Relaxed point defects in CoNiSi2 (P21)

Each is one defect in a periodic cell, named by the atoms that it adds and removes. Nearby atoms may have rearranged, and its site needn't be the most stable one. Unless it was free, the lattice is the bulk crystal's, which may come from another functional.

As in place of one Co atom (AsCo17Ni18Si36), relaxed in PBEsol:
72
Lattice="4.4358 0 -8.8258 -0.0069 -8.8384 4.4129 -8.8441 -4.4192 -0.0001" pbc="T T T"
Si -1.528 -3.788 -8.411
Si -3.749 -7.398 -7.081
Ni -2.859 -5.18 -7.069
Si 0.669 -2.925 -7.036
Ni -1.543 -7.37 -6.218
Si -5.063 -5.139 -6.192
Si -0.709 -5.137 -6.168
Si 3.745 -5.146 -6.197
Ni -1.579 -2.887 -6.177
Ni 2.869 -2.901 -6.188
Co -3.754 -8.262 -4.891
Co 0.66 -8.214 -4.871
Si -2.921 -6.112 -4.853
Co 0.712 -3.81 -4.889
Si -2.908 -10.42 -4.842
Si 1.507 -5.997 -4.824
Si 1.508 -1.569 -4.832
As -3.63 -3.587 -4.684
Co -5.108 -10.426 -3.981
Co -0.67 -10.433 -3.961
Si -1.519 -8.21 -4.013
Si 2.896 -8.199 -4.042
Co -5.117 -5.997 -3.968
Co -0.697 -6.012 -3.961
Si 2.913 -3.788 -4.01
Si -1.307 -3.771 -3.9
Co -0.634 -1.565 -3.943
Si -3.755 -11.812 -2.773
Ni -2.866 -9.546 -2.665
Si -3.756 -7.346 -2.672
Si 0.653 -7.343 -2.66
Ni -2.868 -5.083 -2.676
Ni 1.565 -9.521 -2.643
Ni -7.29 -5.143 -2.616
Ni 1.573 -5.12 -2.644
Si 0.721 -2.927 -2.624
Si -3.759 -2.808 -2.367
Ni -5.989 -11.749 -1.817
Si -5.07 -9.595 -1.778
Si -0.657 -9.551 -1.808
Ni -5.954 -7.333 -1.772
Ni -1.58 -7.308 -1.782
Si -0.668 -5.16 -1.761
Si -5.084 -5.129 -1.786
Ni -1.526 -2.904 -1.734
Co -3.764 -8.162 -0.486
Co 0.626 -8.202 -0.491
Co 0.691 -3.829 -0.469
Si -2.775 -10.161 -0.415
Si -7.327 -6.013 -0.412
Si -2.908 -5.969 -0.405
Si 1.52 -6 -0.425
Co -3.759 -3.819 -0.387
Si -2.893 -1.556 -0.364
Si -6.088 -12.639 0.393
Co -5.056 -10.517 0.442
Si -5.924 -8.219 0.39
Si -1.512 -8.154 0.417
Si -1.509 -3.787 0.421
Co -5.104 -5.998 0.463
Co -0.671 -6.001 0.464
Co -0.675 -1.601 0.458
Ni -7.277 -9.552 1.747
Ni -2.853 -9.487 1.811
Si 0.656 -7.357 1.758
Si -3.767 -7.334 1.771
Ni -2.883 -5.107 1.783
Ni -6.012 -11.748 2.637
Si -5.113 -9.555 2.638
Si -0.67 -9.568 2.645
Ni -1.577 -7.31 2.627
Co -8.19 -12.646 3.904

As in place of one Ni atom (AsCo18Ni17Si36), relaxed in PBEsol:
72
Lattice="4.4358 0 -8.8258 -0.0069 -8.8384 4.4129 -8.8441 -4.4192 -0.0001" pbc="T T T"
Si -1.511 -3.751 -8.414
Si -3.743 -7.355 -7.056
Ni -2.819 -5.163 -7.055
Si 0.689 -2.929 -7.062
Ni -1.537 -7.313 -6.183
Si -5.077 -5.176 -6.174
Si -0.643 -5.138 -6.181
Si 3.768 -5.136 -6.179
Ni -1.548 -2.898 -6.183
Ni 2.877 -2.914 -6.182
Si -2.872 -10.414 -4.931
Co -3.727 -8.197 -4.862
Co 0.703 -8.206 -4.891
Co -3.735 -3.826 -4.861
Co 0.699 -3.798 -4.88
Si -2.883 -5.986 -4.811
Si 1.542 -5.983 -4.827
Si 1.523 -1.572 -4.829
Co -0.646 -10.428 -3.996
Si -1.473 -8.199 -4.01
Si 2.913 -8.197 -4.033
Co -5.11 -5.994 -3.969
Co -0.651 -6.007 -3.955
Si -1.476 -3.79 -4.011
Si 2.929 -3.775 -3.994
Co -0.665 -1.582 -3.976
Co -5.024 -10.414 -3.907
Ni 1.607 -9.53 -2.655
Si 0.693 -7.35 -2.654
Ni -7.283 -5.109 -2.651
Ni 1.509 -5.096 -2.677
Si -3.821 -11.964 -2.65
Si -3.749 -7.197 -2.627
Ni -2.834 -5.061 -2.636
Si -3.758 -2.93 -2.613
Si 0.663 -2.912 -2.648
As -3.065 -9.584 -2.532
Ni -5.993 -11.76 -1.776
Si -0.576 -9.554 -1.809
Ni -5.996 -7.282 -1.77
Ni -1.517 -7.29 -1.772
Si -5.093 -5.124 -1.769
Si -0.667 -5.122 -1.769
Ni -1.555 -2.888 -1.772
Si -5.341 -9.532 -1.65
Co -3.763 -8.23 -0.508
Co 0.695 -8.209 -0.458
Co -3.744 -3.797 -0.454
Co 0.673 -3.794 -0.468
Si -7.332 -5.981 -0.413
Si -2.901 -5.977 -0.404
Si 1.481 -6.002 -0.402
Si -2.892 -1.568 -0.41
Si -2.907 -10.505 -0.248
Si -5.936 -12.622 0.401
Si -5.943 -8.159 0.428
Si -1.518 -8.207 0.367
Si -1.506 -3.771 0.403
Co -5.114 -10.428 0.488
Co -5.087 -5.988 0.467
Co -0.682 -6.008 0.464
Co -0.662 -1.591 0.46
Ni -7.289 -9.512 1.744
Ni -2.849 -9.507 1.794
Si 0.666 -7.35 1.761
Si -3.746 -7.344 1.753
Ni -2.85 -5.109 1.773
Ni -5.971 -11.765 2.615
Si -0.666 -9.559 2.633
Si -5.087 -9.55 2.629
Ni -1.563 -7.315 2.625
Co -8.179 -12.636 3.931

As in place of one Si atom (AsCo18Ni18Si35), relaxed in PBEsol:
72
Lattice="4.4358 0 -8.8258 -0.0069 -8.8384 4.4129 -8.8441 -4.4192 -0.0001" pbc="T T T"
As -1.499 -3.772 -8.421
Si -3.742 -7.355 -7.059
Ni -2.862 -5.129 -7.035
Si 0.722 -2.904 -7.036
Ni -1.558 -7.324 -6.183
Si -0.652 -5.171 -6.151
Si -5.085 -5.136 -6.184
Si 3.756 -5.139 -6.189
Ni -1.549 -2.894 -6.155
Ni 2.882 -2.895 -6.177
Co -3.747 -8.209 -4.881
Co 0.677 -8.214 -4.882
Co -3.744 -3.801 -4.873
Co 0.677 -3.795 -4.881
Si -2.919 -10.369 -4.838
Si -2.897 -5.987 -4.813
Si 1.522 -5.986 -4.814
Si 1.523 -1.562 -4.812
Co -5.089 -10.426 -3.952
Si -1.509 -8.195 -4.006
Si 2.912 -8.194 -4.009
Co -5.085 -6.014 -3.96
Si -1.505 -3.776 -4.002
Si 2.913 -3.777 -4.009
Co -0.654 -10.406 -3.947
Co -0.663 -6.015 -3.938
Co -0.66 -1.587 -3.941
Si -3.782 -11.76 -2.612
Ni -2.855 -9.534 -2.646
Ni 1.572 -9.517 -2.639
Si -3.745 -7.355 -2.644
Si 0.671 -7.351 -2.639
Ni -7.271 -5.109 -2.634
Ni -2.845 -5.111 -2.646
Ni 1.568 -5.106 -2.643
Si -3.74 -2.928 -2.644
Si 0.673 -2.935 -2.642
Ni -5.995 -11.733 -1.766
Si -5.092 -9.557 -1.772
Si -0.67 -9.557 -1.766
Ni -5.981 -7.318 -1.774
Ni -1.563 -7.318 -1.77
Si -5.065 -5.156 -1.809
Si -0.668 -5.144 -1.769
Ni -1.557 -2.893 -1.769
Co -3.749 -8.221 -0.468
Co 0.672 -8.219 -0.465
Co -3.727 -3.8 -0.471
Co 0.666 -3.81 -0.466
Si -2.904 -10.403 -0.403
Si -7.358 -6.022 -0.415
Si -2.906 -5.991 -0.403
Si 1.512 -5.989 -0.404
Si -2.904 -1.557 -0.409
Si -5.938 -12.619 0.401
Si -5.936 -8.203 0.401
Si -1.513 -8.195 0.404
Si -1.513 -3.781 0.406
Co -5.089 -10.428 0.457
Co -5.097 -6.029 0.459
Co -0.673 -6.009 0.465
Co -0.676 -1.592 0.465
Ni -7.286 -9.524 1.764
Ni -2.857 -9.522 1.768
Si -3.754 -7.352 1.766
Si 0.66 -7.355 1.768
Ni -2.87 -5.103 1.772
Ni -5.995 -11.721 2.604
Si -5.092 -9.557 2.632
Si -0.674 -9.554 2.641
Ni -1.573 -7.312 2.641
Co -8.193 -12.632 3.951
